Relaxed structures from a DFT study of an adlayer of CN on Ni(111)

They can include metastable forms and reference structures, such as a clean host or a free molecule. Learned potentials proposed many of the starting structures, and made any amorphous part.

A slab (C4N4Ni64, net moment 38.1 μB), relaxed in rev-vdW-DF2 with the first 32 atoms held:
72
Lattice="9.8909 0 0 -4.9455 8.5658 0 0 0 22.5" pbc="T T F"
Ni 0 0 6
Ni 2.473 0 6
Ni 4.946 0 6
Ni 7.418 0 6
Ni -1.236 2.141 6
Ni 1.236 2.141 6
Ni 3.709 2.141 6
Ni 6.182 2.141 6
Ni -2.473 4.283 6
Ni 0 4.283 6
Ni 2.473 4.283 6
Ni 4.946 4.283 6
Ni -3.709 6.424 6
Ni -1.236 6.424 6
Ni 1.236 6.424 6
Ni 3.709 6.424 6
Ni 0 1.428 8.019
Ni 2.473 1.428 8.019
Ni 4.946 1.428 8.019
Ni 7.418 1.428 8.019
Ni -1.236 3.569 8.019
Ni 1.236 3.569 8.019
Ni 3.709 3.569 8.019
Ni 6.182 3.569 8.019
Ni -2.473 5.71 8.019
Ni 0 5.71 8.019
Ni 2.473 5.71 8.019
Ni 4.946 5.71 8.019
Ni -3.709 7.852 8.019
Ni -1.236 7.852 8.019
Ni 1.236 7.852 8.019
Ni 3.709 7.852 8.019
Ni 3.707 0.705 10.015
Ni 8.652 0.705 10.015
Ni 0.001 2.85 10.005
Ni 2.453 2.859 10.038
Ni 4.947 2.85 10.005
Ni 7.398 2.859 10.038
Ni -1.239 4.988 10.015
Ni 3.707 4.988 10.015
Ni -2.493 7.142 10.038
Ni 0.001 7.133 10.005
Ni 2.452 7.142 10.038
Ni 4.947 7.133 10.005
Ni 1.271 0.723 10.087
Ni 6.216 0.723 10.087
Ni 1.271 5.005 10.087
Ni 6.216 5.005 10.087
Ni 0.048 0.041 11.985
Ni 4.994 0.041 11.985
Ni 3.628 2.063 11.969
Ni 8.574 2.063 11.969
Ni 0.049 4.324 11.985
Ni 4.994 4.324 11.985
Ni -1.317 6.346 11.969
Ni 3.628 6.346 11.969
Ni 1.193 2.137 12.162
Ni 6.138 2.137 12.161
Ni -2.451 4.247 12.159
Ni 2.495 4.247 12.159
Ni 1.193 6.42 12.161
Ni 6.138 6.42 12.161
Ni -2.451 8.53 12.159
Ni 2.495 8.53 12.159
C -0.074 2.86 13.334
C 4.871 2.86 13.334
C -0.074 7.143 13.334
C 4.871 7.143 13.334
N -1.148 3.465 13.509
N 3.797 3.466 13.509
N -1.148 7.748 13.509
N 3.797 7.748 13.509

A slab (C4N4Ni64, net moment 37.8 μB), relaxed in rev-vdW-DF2 with the first 32 atoms held:
72
Lattice="9.8909 0 0 -4.9455 8.5658 0 0 0 22.5" pbc="T T F"
Ni 0 0 6
Ni 2.473 0 6
Ni 4.946 0 6
Ni 7.418 0 6
Ni -1.236 2.141 6
Ni 1.236 2.141 6
Ni 3.709 2.141 6
Ni 6.182 2.141 6
Ni -2.473 4.283 6
Ni 0 4.283 6
Ni 2.473 4.283 6
Ni 4.946 4.283 6
Ni -3.709 6.424 6
Ni -1.236 6.424 6
Ni 1.236 6.424 6
Ni 3.709 6.424 6
Ni 0 1.428 8.019
Ni 2.473 1.428 8.019
Ni 4.946 1.428 8.019
Ni 7.418 1.428 8.019
Ni -1.236 3.569 8.019
Ni 1.236 3.569 8.019
Ni 3.709 3.569 8.019
Ni 6.182 3.569 8.019
Ni -2.473 5.71 8.019
Ni 0 5.71 8.019
Ni 2.473 5.71 8.019
Ni 4.946 5.71 8.019
Ni -3.709 7.852 8.019
Ni -1.236 7.852 8.019
Ni 1.236 7.852 8.019
Ni 3.709 7.852 8.019
Ni 1.256 0.742 10.038
Ni 6.173 0.679 10.043
Ni 8.663 0.725 10.017
Ni 4.938 2.844 10.02
Ni 7.42 2.842 10.006
Ni 2.485 2.865 10.007
Ni -1.252 4.971 10.046
Ni 1.242 5.012 10.024
Ni 3.73 5.018 10.045
Ni -2.485 7.13 10.011
Ni 0.002 7.125 10.004
Ni 4.958 7.142 10.004
Ni 3.704 0.671 10.078
Ni 0.031 2.884 10.077
Ni 6.176 4.954 10.076
Ni 2.509 7.159 10.067
Ni -0.005 0.097 11.972
Ni 3.727 2.02 11.996
Ni 6.089 2.096 11.974
Ni -1.135 2.177 11.992
Ni 2.454 4.391 11.985
Ni 6.205 6.308 11.992
Ni -1.31 6.416 11.973
Ni 1.334 6.504 12
Ni 7.437 0.063 12.144
Ni 1.28 2.199 12.145
Ni 3.75 6.488 12.144
Ni -2.523 8.526 12.144
Ni 4.896 4.242 12.157
Ni 7.397 4.219 12.163
Ni 0.007 4.327 12.168
Ni -0.034 8.488 12.156
C 7.4 2.773 13.332
C 2.534 2.895 13.33
C 0.007 5.776 13.342
C 5.007 7.177 13.331
N 7.414 1.54 13.512
N 3.602 3.509 13.512
N 0.017 7.004 13.537
N -3.811 7.787 13.501

A slab (C4N4Ni64, net moment 37.8 μB), relaxed in rev-vdW-DF2 with the first 32 atoms held:
72
Lattice="9.8909 0 0 -4.9455 8.5658 0 0 0 22.5" pbc="T T F"
Ni 0 0 6
Ni 2.473 0 6
Ni 4.946 0 6
Ni 7.418 0 6
Ni -1.236 2.141 6
Ni 1.236 2.141 6
Ni 3.709 2.141 6
Ni 6.182 2.141 6
Ni -2.473 4.283 6
Ni 0 4.283 6
Ni 2.473 4.283 6
Ni 4.946 4.283 6
Ni -3.709 6.424 6
Ni -1.236 6.424 6
Ni 1.236 6.424 6
Ni 3.709 6.424 6
Ni 0 1.428 8.019
Ni 2.473 1.428 8.019
Ni 4.946 1.428 8.019
Ni 7.418 1.428 8.019
Ni -1.236 3.569 8.019
Ni 1.236 3.569 8.019
Ni 3.709 3.569 8.019
Ni 6.182 3.569 8.019
Ni -2.473 5.71 8.019
Ni 0 5.71 8.019
Ni 2.473 5.71 8.019
Ni 4.946 5.71 8.019
Ni -3.709 7.852 8.019
Ni -1.236 7.852 8.019
Ni 1.236 7.852 8.019
Ni 3.709 7.852 8.019
Ni 1.244 0.705 10.001
Ni 3.716 0.732 10.043
Ni 6.189 0.705 10.001
Ni 8.662 0.732 10.043
Ni 0.013 2.838 10.046
Ni 2.47 2.837 10.045
Ni 4.959 2.839 10.047
Ni 7.416 2.837 10.045
Ni -1.229 4.988 10.001
Ni 1.244 5.015 10.044
Ni 3.716 4.988 10.001
Ni 6.189 5.015 10.044
Ni -2.459 7.122 10.047
Ni -0.002 7.12 10.045
Ni 2.486 7.122 10.047
Ni 4.943 7.12 10.045
Ni 0.087 4.272 11.988
Ni 2.409 4.271 11.987
Ni 5.031 4.272 11.989
Ni 7.353 4.271 11.987
Ni -2.386 8.556 11.988
Ni -0.064 8.554 11.986
Ni 2.559 8.556 11.988
Ni 4.881 8.555 11.986
Ni 1.247 2.087 12.133
Ni 6.193 2.088 12.133
Ni -1.225 6.371 12.134
Ni 3.72 6.372 12.133
Ni -1.226 2.179 12.158
Ni 3.72 2.179 12.157
Ni -3.698 6.462 12.16
Ni 1.247 6.462 12.159
C 1.246 0.66 13.344
C 6.192 0.661 13.344
C -1.226 4.943 13.343
C 3.719 4.946 13.344
N -1.226 3.705 13.502
N 3.72 3.707 13.502
N -3.697 7.987 13.498
N 1.248 7.988 13.5

A slab (C4N4Ni64, net moment 37.9 μB), relaxed in rev-vdW-DF2 with the first 32 atoms held:
72
Lattice="9.8909 0 0 -4.9455 8.5658 0 0 0 22.5" pbc="T T F"
Ni 0 0 6
Ni 2.473 0 6
Ni 4.946 0 6
Ni 7.418 0 6
Ni -1.236 2.141 6
Ni 1.236 2.141 6
Ni 3.709 2.141 6
Ni 6.182 2.141 6
Ni -2.473 4.283 6
Ni 0 4.283 6
Ni 2.473 4.283 6
Ni 4.946 4.283 6
Ni -3.709 6.424 6
Ni -1.236 6.424 6
Ni 1.236 6.424 6
Ni 3.709 6.424 6
Ni 0 1.428 8.019
Ni 2.473 1.428 8.019
Ni 4.946 1.428 8.019
Ni 7.418 1.428 8.019
Ni -1.236 3.569 8.019
Ni 1.236 3.569 8.019
Ni 3.709 3.569 8.019
Ni 6.182 3.569 8.019
Ni -2.473 5.71 8.019
Ni 0 5.71 8.019
Ni 2.473 5.71 8.019
Ni 4.946 5.71 8.019
Ni -3.709 7.852 8.019
Ni -1.236 7.852 8.019
Ni 1.236 7.852 8.019
Ni 3.709 7.852 8.019
Ni 1.26 0.742 10.039
Ni 6.175 0.681 10.046
Ni 8.664 0.726 10.016
Ni 4.934 2.841 10.023
Ni 7.415 2.841 10.009
Ni 2.483 2.865 10.009
Ni -1.256 4.971 10.042
Ni 1.239 5.016 10.014
Ni 3.722 5.02 10.05
Ni -2.483 7.126 10.008
Ni 0.003 7.126 10.003
Ni 4.958 7.141 10.005
Ni 3.71 0.668 10.07
Ni 0.034 2.884 10.078
Ni 6.172 4.953 10.077
Ni 2.512 7.161 10.067
Ni -0.005 0.104 11.973
Ni 3.689 2.008 12.001
Ni 6.071 2.098 11.986
Ni -1.126 2.179 11.993
Ni 2.433 4.364 11.989
Ni 6.21 6.314 11.989
Ni -1.309 6.412 11.973
Ni 1.34 6.502 11.995
Ni 7.437 0.065 12.143
Ni 0.005 4.326 12.148
Ni -2.52 8.517 12.131
Ni 1.29 2.207 12.155
Ni 7.4 4.217 12.16
Ni 4.91 4.254 12.164
Ni 3.755 6.478 12.158
Ni -0.037 8.484 12.151
C 7.405 2.766 13.325
C 3.658 3.527 13.337
C 0.019 5.763 13.334
C 5.016 7.191 13.326
N 7.412 1.535 13.514
N 2.607 2.895 13.542
N 0.021 6.991 13.534
N -3.801 7.796 13.504

A slab (C5N5Ni64, net moment 38 μB), relaxed in rev-vdW-DF2 with the first 32 atoms held:
74
Lattice="9.8909 0 0 -4.9455 8.5658 0 0 0 22.5" pbc="T T F"
Ni 0 0 6
Ni 2.473 0 6
Ni 4.946 0 6
Ni 7.418 0 6
Ni -1.236 2.141 6
Ni 1.236 2.141 6
Ni 3.709 2.141 6
Ni 6.182 2.141 6
Ni -2.473 4.283 6
Ni 0 4.283 6
Ni 2.473 4.283 6
Ni 4.946 4.283 6
Ni -3.709 6.424 6
Ni -1.236 6.424 6
Ni 1.236 6.424 6
Ni 3.709 6.424 6
Ni 0 1.428 8.019
Ni 2.473 1.428 8.019
Ni 4.946 1.428 8.019
Ni 7.418 1.428 8.019
Ni -1.236 3.569 8.019
Ni 1.236 3.569 8.019
Ni 3.709 3.569 8.019
Ni 6.182 3.569 8.019
Ni -2.473 5.71 8.019
Ni 0 5.71 8.019
Ni 2.473 5.71 8.019
Ni 4.946 5.71 8.019
Ni -3.709 7.852 8.019
Ni -1.236 7.852 8.019
Ni 1.236 7.852 8.019
Ni 3.709 7.852 8.019
Ni 1.257 0.705 10.025
Ni 6.161 0.726 10.02
Ni 8.655 0.734 10.004
Ni 2.504 2.842 10.011
Ni 4.95 2.849 10.025
Ni 0.008 2.851 10.031
Ni -1.236 4.989 10.035
Ni 1.243 4.984 10.01
Ni 6.188 4.982 10.033
Ni -2.489 7.149 10.02
Ni -0.001 7.148 10.015
Ni 2.476 7.14 9.998
Ni 4.934 7.126 10.043
Ni 7.449 2.866 10.108
Ni 3.719 5.004 10.062
Ni 3.702 0.674 10.155
Ni 7.447 0.097 11.939
Ni 1.344 2.169 11.973
Ni -0.036 4.28 12.034
Ni 2.516 4.267 12.048
Ni 1.213 6.354 11.97
Ni 6.093 6.406 12.007
Ni -1.202 6.482 11.952
Ni 4.926 8.524 11.963
Ni 3.756 2.125 12.092
Ni 6.192 2.172 12.06
Ni 4.93 4.28 12.066
Ni 3.678 6.431 12.147
Ni -1.227 2.159 12.161
Ni -2.464 4.285 12.16
Ni 0.045 8.559 12.183
Ni 2.467 0.019 12.72
C 2.456 7.223 13.325
C 1.002 0.918 13.427
C -2.401 6.884 13.437
C 4.983 2.841 13.469
C 1.394 4.253 13.492
N -2.565 5.661 13.525
N 1.386 7.823 13.507
N -0.154 1.327 13.564
N 0.492 4.359 14.265
N 4.994 2.92 14.657

A slab (C5N5Ni64, net moment 38.1 μB), relaxed in rev-vdW-DF2 with the first 32 atoms held:
74
Lattice="9.8909 0 0 -4.9455 8.5658 0 0 0 22.5" pbc="T T F"
Ni 0 0 6
Ni 2.473 0 6
Ni 4.946 0 6
Ni 7.418 0 6
Ni -1.236 2.141 6
Ni 1.236 2.141 6
Ni 3.709 2.141 6
Ni 6.182 2.141 6
Ni -2.473 4.283 6
Ni 0 4.283 6
Ni 2.473 4.283 6
Ni 4.946 4.283 6
Ni -3.709 6.424 6
Ni -1.236 6.424 6
Ni 1.236 6.424 6
Ni 3.709 6.424 6
Ni 0 1.428 8.019
Ni 2.473 1.428 8.019
Ni 4.946 1.428 8.019
Ni 7.418 1.428 8.019
Ni -1.236 3.569 8.019
Ni 1.236 3.569 8.019
Ni 3.709 3.569 8.019
Ni 6.182 3.569 8.019
Ni -2.473 5.71 8.019
Ni 0 5.71 8.019
Ni 2.473 5.71 8.019
Ni 4.946 5.71 8.019
Ni -3.709 7.852 8.019
Ni -1.236 7.852 8.019
Ni 1.236 7.852 8.019
Ni 3.709 7.852 8.019
Ni 1.245 0.727 10.027
Ni 3.724 0.725 10.035
Ni 6.182 0.706 10.036
Ni 8.658 0.717 10.03
Ni 2.495 2.845 10.027
Ni 4.932 2.847 10.026
Ni 0.007 2.862 10.02
Ni 7.416 2.857 10.021
Ni 1.238 4.999 10.04
Ni 3.713 4.991 10.05
Ni 6.189 4.995 10.035
Ni -2.472 7.13 10.038
Ni 0 7.128 10.033
Ni 2.482 7.126 10.039
Ni 4.95 7.139 10.02
Ni -1.231 4.996 10.094
Ni 4.962 0.012 12.038
Ni 0.015 0.071 12.035
Ni 2.461 0.076 11.991
Ni 7.458 0.052 12.036
Ni 1.261 2.124 12.014
Ni 6.155 2.087 12.003
Ni -1.23 2.152 11.997
Ni 4.907 4.24 12.024
Ni 2.533 4.253 12.016
Ni -2.429 4.284 12.107
Ni -0.03 4.297 12.106
Ni -3.693 6.412 12.058
Ni -1.243 6.38 12.107
Ni 1.265 6.383 12.075
Ni 3.714 6.402 12.067
Ni 3.707 2.116 13.366
C 6.354 3.586 13.371
C 1.104 3.652 13.371
C 4.974 7.434 13.395
C -1.346 7.691 13.371
C 1.666 7.493 13.486
N 3.566 0.259 13.829
N 5.34 3.009 13.753
N 2.119 3.101 13.787
N 4.915 6.348 13.93
N 1.981 8.332 14.275

A slab (C5N5Ni64, net moment 37.8 μB), relaxed in rev-vdW-DF2 with the first 32 atoms held:
74
Lattice="9.8909 0 0 -4.9455 8.5658 0 0 0 22.5" pbc="T T F"
Ni 0 0 6
Ni 2.473 0 6
Ni 4.946 0 6
Ni 7.418 0 6
Ni -1.236 2.141 6
Ni 1.236 2.141 6
Ni 3.709 2.141 6
Ni 6.182 2.141 6
Ni -2.473 4.283 6
Ni 0 4.283 6
Ni 2.473 4.283 6
Ni 4.946 4.283 6
Ni -3.709 6.424 6
Ni -1.236 6.424 6
Ni 1.236 6.424 6
Ni 3.709 6.424 6
Ni 0 1.428 8.019
Ni 2.473 1.428 8.019
Ni 4.946 1.428 8.019
Ni 7.418 1.428 8.019
Ni -1.236 3.569 8.019
Ni 1.236 3.569 8.019
Ni 3.709 3.569 8.019
Ni 6.182 3.569 8.019
Ni -2.473 5.71 8.019
Ni 0 5.71 8.019
Ni 2.473 5.71 8.019
Ni 4.946 5.71 8.019
Ni -3.709 7.852 8.019
Ni -1.236 7.852 8.019
Ni 1.236 7.852 8.019
Ni 3.709 7.852 8.019
Ni 1.256 0.708 10.002
Ni 6.17 0.709 10.002
Ni 8.659 0.721 10.029
Ni -0.021 2.839 10.025
Ni 7.451 2.841 10.029
Ni 2.476 2.87 10.04
Ni 4.952 2.87 10.04
Ni -1.232 5.02 10.026
Ni 1.246 4.99 10.023
Ni 6.178 4.989 10.024
Ni 2.47 7.135 10.015
Ni 4.958 7.135 10.016
Ni 3.713 0.712 10.07
Ni 3.712 4.967 10.082
Ni -2.434 7.139 10.068
Ni -0.03 7.14 10.069
Ni 1.257 2.183 11.965
Ni 3.717 2.151 12.036
Ni 6.178 2.187 11.967
Ni -2.418 4.218 11.967
Ni -0.04 4.215 11.963
Ni 3.716 6.441 11.981
Ni -3.7 6.487 11.988
Ni 1.244 6.489 11.987
Ni 2.507 8.512 11.986
Ni 4.928 8.511 11.986
Ni 2.508 0.012 12.121
Ni 4.928 0.016 12.122
Ni 2.465 4.329 12.289
Ni 4.96 4.328 12.287
Ni 8.663 2.099 12.408
Ni -1.221 6.404 12.653
C 1.291 0.687 13.339
C 6.146 0.688 13.339
C 1.068 5.031 13.317
C 6.344 5.027 13.324
N 0.279 1.336 13.621
N 7.156 1.341 13.62
C 3.706 3.493 13.551
N -2.746 5.857 13.768
N 0.311 5.892 13.783
N 3.711 2.918 14.596

A slab (C5N5Ni64, net moment 37.9 μB), relaxed in rev-vdW-DF2 with the first 32 atoms held:
74
Lattice="9.8909 0 0 -4.9455 8.5658 0 0 0 22.5" pbc="T T F"
Ni 0 0 6
Ni 2.473 0 6
Ni 4.946 0 6
Ni 7.418 0 6
Ni -1.236 2.141 6
Ni 1.236 2.141 6
Ni 3.709 2.141 6
Ni 6.182 2.141 6
Ni -2.473 4.283 6
Ni 0 4.283 6
Ni 2.473 4.283 6
Ni 4.946 4.283 6
Ni -3.709 6.424 6
Ni -1.236 6.424 6
Ni 1.236 6.424 6
Ni 3.709 6.424 6
Ni 0 1.428 8.019
Ni 2.473 1.428 8.019
Ni 4.946 1.428 8.019
Ni 7.418 1.428 8.019
Ni -1.236 3.569 8.019
Ni 1.236 3.569 8.019
Ni 3.709 3.569 8.019
Ni 6.182 3.569 8.019
Ni -2.473 5.71 8.019
Ni 0 5.71 8.019
Ni 2.473 5.71 8.019
Ni 4.946 5.71 8.019
Ni -3.709 7.852 8.019
Ni -1.236 7.852 8.019
Ni 1.236 7.852 8.019
Ni 3.709 7.852 8.019
Ni 1.244 0.728 10.029
Ni 3.728 0.724 10.043
Ni 6.177 0.703 10.034
Ni 8.658 0.718 10.019
Ni 2.495 2.841 10.03
Ni 4.934 2.845 10.027
Ni 0.004 2.861 10.022
Ni 7.413 2.856 10.023
Ni 1.239 4.992 10.035
Ni 3.714 4.984 10.046
Ni 6.188 4.996 10.039
Ni -2.473 7.131 10.039
Ni -0.002 7.129 10.041
Ni 2.481 7.118 10.031
Ni 4.952 7.139 10.017
Ni -1.236 4.994 10.095
Ni 7.45 0.011 12.014
Ni 0.003 0.073 12.033
Ni 2.461 0.086 11.985
Ni 1.249 2.13 12.019
Ni 6.162 2.07 12.008
Ni 8.651 2.144 11.995
Ni 4.906 4.23 12.026
Ni 2.529 4.261 12.018
Ni -2.435 4.279 12.112
Ni -0.035 4.306 12.107
Ni -3.696 6.417 12.067
Ni -1.249 6.382 12.109
Ni 1.266 6.392 12.056
Ni 3.716 6.39 12.051
Ni 0.04 8.561 12.093
Ni 3.699 2.105 13.373
C 6.346 3.573 13.372
C 1.101 3.666 13.374
C 4.93 7.439 13.392
C -1.385 7.691 13.373
C 1.597 7.808 13.471
N 3.475 0.252 13.844
N 5.337 2.987 13.754
N 2.116 3.108 13.781
N 4.88 6.34 13.906
N 1.498 7.533 14.622

A slab (C6N6Ni64, net moment 37.6 μB), relaxed in rev-vdW-DF2 with the first 32 atoms held:
76
Lattice="9.8909 0 0 -4.9455 8.5658 0 0 0 22.5" pbc="T T F"
Ni 0 0 6
Ni 2.473 0 6
Ni 4.946 0 6
Ni 7.418 0 6
Ni -1.236 2.141 6
Ni 1.236 2.141 6
Ni 3.709 2.141 6
Ni 6.182 2.141 6
Ni -2.473 4.283 6
Ni 0 4.283 6
Ni 2.473 4.283 6
Ni 4.946 4.283 6
Ni -3.709 6.424 6
Ni -1.236 6.424 6
Ni 1.236 6.424 6
Ni 3.709 6.424 6
Ni 0 1.428 8.019
Ni 2.473 1.428 8.019
Ni 4.946 1.428 8.019
Ni 7.418 1.428 8.019
Ni -1.236 3.569 8.019
Ni 1.236 3.569 8.019
Ni 3.709 3.569 8.019
Ni 6.182 3.569 8.019
Ni -2.473 5.71 8.019
Ni 0 5.71 8.019
Ni 2.473 5.71 8.019
Ni 4.946 5.71 8.019
Ni -3.709 7.852 8.019
Ni -1.236 7.852 8.019
Ni 1.236 7.852 8.019
Ni 3.709 7.852 8.019
Ni 1.24 0.697 10.022
Ni 6.186 0.697 10.023
Ni -0.021 2.847 10.005
Ni 7.449 2.848 10.007
Ni 2.475 2.861 10.036
Ni 4.952 2.861 10.036
Ni -1.232 5.024 10.024
Ni 1.248 4.989 10.021
Ni 6.177 4.988 10.021
Ni 2.471 7.14 10.011
Ni 4.958 7.141 10.012
Ni 3.713 0.708 10.084
Ni 8.659 0.727 10.062
Ni 3.713 4.958 10.067
Ni -2.433 7.147 10.068
Ni -0.031 7.147 10.068
Ni 1.21 2.189 11.94
Ni 6.226 2.19 11.94
Ni 3.717 2.139 12.038
Ni -2.403 4.207 11.96
Ni -0.056 4.204 11.958
Ni 3.717 6.39 11.961
Ni -3.679 6.485 11.968
Ni 1.224 6.486 11.967
Ni 2.509 8.509 12.074
Ni 4.926 8.508 12.072
Ni 2.488 0.035 12.156
Ni 4.947 0.036 12.156
Ni 2.452 4.312 12.258
Ni 4.976 4.31 12.258
Ni -1.224 6.423 12.637
Ni -1.228 2.139 12.848
C 1.072 5.024 13.305
C 6.347 5.022 13.309
C 1.296 0.787 13.379
C 6.138 0.789 13.379
C 3.71 3.514 13.521
C 3.718 7.541 13.469
N 0.411 1.567 13.735
N 7.02 1.573 13.735
N -2.749 5.856 13.75
N 0.306 5.879 13.761
N 3.715 2.845 14.509
N 3.717 7.451 14.652

A slab (C6N6Ni64, net moment 37.5 μB), relaxed in rev-vdW-DF2 with the first 32 atoms held:
76
Lattice="9.8909 0 0 -4.9455 8.5658 0 0 0 22.5" pbc="T T F"
Ni 0 0 6
Ni 2.473 0 6
Ni 4.946 0 6
Ni 7.418 0 6
Ni -1.236 2.141 6
Ni 1.236 2.141 6
Ni 3.709 2.141 6
Ni 6.182 2.141 6
Ni -2.473 4.283 6
Ni 0 4.283 6
Ni 2.473 4.283 6
Ni 4.946 4.283 6
Ni -3.709 6.424 6
Ni -1.236 6.424 6
Ni 1.236 6.424 6
Ni 3.709 6.424 6
Ni 0 1.428 8.019
Ni 2.473 1.428 8.019
Ni 4.946 1.428 8.019
Ni 7.418 1.428 8.019
Ni -1.236 3.569 8.019
Ni 1.236 3.569 8.019
Ni 3.709 3.569 8.019
Ni 6.182 3.569 8.019
Ni -2.473 5.71 8.019
Ni 0 5.71 8.019
Ni 2.473 5.71 8.019
Ni 4.946 5.71 8.019
Ni -3.709 7.852 8.019
Ni -1.236 7.852 8.019
Ni 1.236 7.852 8.019
Ni 3.709 7.852 8.019
Ni 3.704 0.689 10.036
Ni 6.183 0.718 10.045
Ni 8.651 0.721 10.026
Ni 4.955 2.846 10.017
Ni 2.47 2.85 10.034
Ni -1.236 4.994 10.035
Ni 1.242 4.986 10.025
Ni 3.708 4.983 10.019
Ni 6.194 4.988 10.027
Ni -0.007 7.145 10.038
Ni 2.48 7.142 10.01
Ni 4.959 7.136 10.019
Ni -2.474 7.156 10.021
Ni 1.259 0.723 10.05
Ni 0 2.843 10.053
Ni 7.428 2.859 10.12
Ni 3.659 2.106 11.961
Ni -0.047 4.311 12.017
Ni 4.973 4.257 12.019
Ni 1.233 6.408 11.994
Ni 3.711 6.4 12.017
Ni -1.223 6.477 12.011
Ni 6.158 6.458 12.002
Ni 2.491 8.534 12.05
Ni 4.934 8.5 11.965
Ni 1.289 2.155 12.13
Ni 6.211 2.165 12.119
Ni 2.525 4.287 12.128
Ni 7.431 4.251 12.14
Ni 0.001 8.527 12.098
Ni 8.626 2.106 12.158
Ni 2.393 0.093 13.309
C 5.005 1.623 13.387
C 1.248 3.724 13.412
C 3.83 5.084 13.442
C 0.712 0.882 13.542
N -2.466 5.606 13.475
C 1.452 7.547 13.475
N -0.503 1.095 13.632
C -2.473 6.834 13.589
N 3.964 1.123 13.794
N 0.455 4.118 14.221
N 4.196 4.98 14.569
N 1.583 7.741 14.638

A slab (C6N6Ni64, net moment 37.7 μB), relaxed in rev-vdW-DF2 with the first 32 atoms held:
76
Lattice="9.8909 0 0 -4.9455 8.5658 0 0 0 22.5" pbc="T T F"
Ni 0 0 6
Ni 2.473 0 6
Ni 4.946 0 6
Ni 7.418 0 6
Ni -1.236 2.141 6
Ni 1.236 2.141 6
Ni 3.709 2.141 6
Ni 6.182 2.141 6
Ni -2.473 4.283 6
Ni 0 4.283 6
Ni 2.473 4.283 6
Ni 4.946 4.283 6
Ni -3.709 6.424 6
Ni -1.236 6.424 6
Ni 1.236 6.424 6
Ni 3.709 6.424 6
Ni 0 1.428 8.019
Ni 2.473 1.428 8.019
Ni 4.946 1.428 8.019
Ni 7.418 1.428 8.019
Ni -1.236 3.569 8.019
Ni 1.236 3.569 8.019
Ni 3.709 3.569 8.019
Ni 6.182 3.569 8.019
Ni -2.473 5.71 8.019
Ni 0 5.71 8.019
Ni 2.473 5.71 8.019
Ni 4.946 5.71 8.019
Ni -3.709 7.852 8.019
Ni -1.236 7.852 8.019
Ni 1.236 7.852 8.019
Ni 3.709 7.852 8.019
Ni 1.253 0.698 10.036
Ni 6.194 0.698 10.024
Ni -0.015 2.833 10.04
Ni 4.931 2.87 10.021
Ni 7.439 2.855 9.997
Ni -1.227 5.023 10.015
Ni 1.245 4.991 10.02
Ni 6.167 4.993 10.014
Ni -2.436 7.135 10.032
Ni 2.471 7.135 10.018
Ni 4.961 7.145 10.025
Ni 3.731 0.714 10.058
Ni 8.673 0.708 10.051
Ni 2.458 2.859 10.055
Ni 3.701 4.964 10.071
Ni -0.031 7.148 10.083
Ni 6.146 2.23 11.92
Ni -2.423 4.261 11.944
Ni 3.699 2.136 12.036
Ni 1.188 2.154 12.036
Ni -0.039 4.227 11.965
Ni 3.738 6.395 11.975
Ni -3.653 6.484 11.968
Ni 1.233 6.479 11.982
Ni -4.899 8.545 12.134
Ni -2.377 8.539 12.06
Ni 2.554 8.487 12.073
Ni 4.986 0.037 12.16
Ni 8.613 2.142 12.164
Ni 2.448 4.3 12.273
Ni 4.962 4.324 12.25
Ni -1.194 6.406 12.751
C 6.207 0.825 13.34
C 1.077 5.025 13.323
C 6.318 5.03 13.322
C 1.595 0.704 13.429
N 7.216 1.524 13.513
C 3.702 3.51 13.533
C 3.861 7.59 13.474
N -2.745 5.813 13.789
N 0.357 5.9 13.817
N 0.921 1.476 14.063
N 3.8 2.942 14.576
N 3.782 7.388 14.64

A slab (C6N6Ni64, net moment 37.8 μB), relaxed in rev-vdW-DF2 with the first 32 atoms held:
76
Lattice="9.8909 0 0 -4.9455 8.5658 0 0 0 22.5" pbc="T T F"
Ni 0 0 6
Ni 2.473 0 6
Ni 4.946 0 6
Ni 7.418 0 6
Ni -1.236 2.141 6
Ni 1.236 2.141 6
Ni 3.709 2.141 6
Ni 6.182 2.141 6
Ni -2.473 4.283 6
Ni 0 4.283 6
Ni 2.473 4.283 6
Ni 4.946 4.283 6
Ni -3.709 6.424 6
Ni -1.236 6.424 6
Ni 1.236 6.424 6
Ni 3.709 6.424 6
Ni 0 1.428 8.019
Ni 2.473 1.428 8.019
Ni 4.946 1.428 8.019
Ni 7.418 1.428 8.019
Ni -1.236 3.569 8.019
Ni 1.236 3.569 8.019
Ni 3.709 3.569 8.019
Ni 6.182 3.569 8.019
Ni -2.473 5.71 8.019
Ni 0 5.71 8.019
Ni 2.473 5.71 8.019
Ni 4.946 5.71 8.019
Ni -3.709 7.852 8.019
Ni -1.236 7.852 8.019
Ni 1.236 7.852 8.019
Ni 3.709 7.852 8.019
Ni 3.706 0.694 10.039
Ni 6.179 0.72 10.048
Ni 8.65 0.72 10.023
Ni 2.471 2.849 10.038
Ni 4.963 2.85 10.011
Ni -1.233 4.989 10.033
Ni 1.242 4.984 10.024
Ni 3.707 4.986 10.016
Ni 6.201 4.991 10.021
Ni -0.01 7.145 10.039
Ni 2.477 7.141 10.006
Ni 4.959 7.138 10.02
Ni -2.471 7.157 10.023
Ni 1.259 0.721 10.052
Ni 0.001 2.84 10.054
Ni 7.425 2.853 10.129
Ni 3.696 2.145 11.956
Ni -0.039 4.302 12.016
Ni 4.98 4.283 11.997
Ni 1.235 6.405 11.995
Ni 3.71 6.41 12.018
Ni -3.731 6.464 11.999
Ni -1.221 6.457 12.01
Ni 2.48 8.534 12.035
Ni 4.927 8.505 11.966
Ni 1.304 2.157 12.131
Ni 6.198 2.162 12.141
Ni 7.432 4.243 12.138
Ni 2.53 4.295 12.131
Ni -0.01 8.516 12.099
Ni 8.621 2.102 12.159
Ni 2.406 0.053 13.229
C 1.261 3.754 13.423
C 3.842 5.079 13.438
C 0.741 0.856 13.546
N 4.992 1.68 13.543
N -2.459 5.571 13.492
C 1.5 7.552 13.473
C 3.967 1.004 13.593
N -0.459 1.132 13.63
C -2.49 6.798 13.586
N 0.472 4.107 14.253
N 4.217 5.001 14.565
N 1.595 7.713 14.643
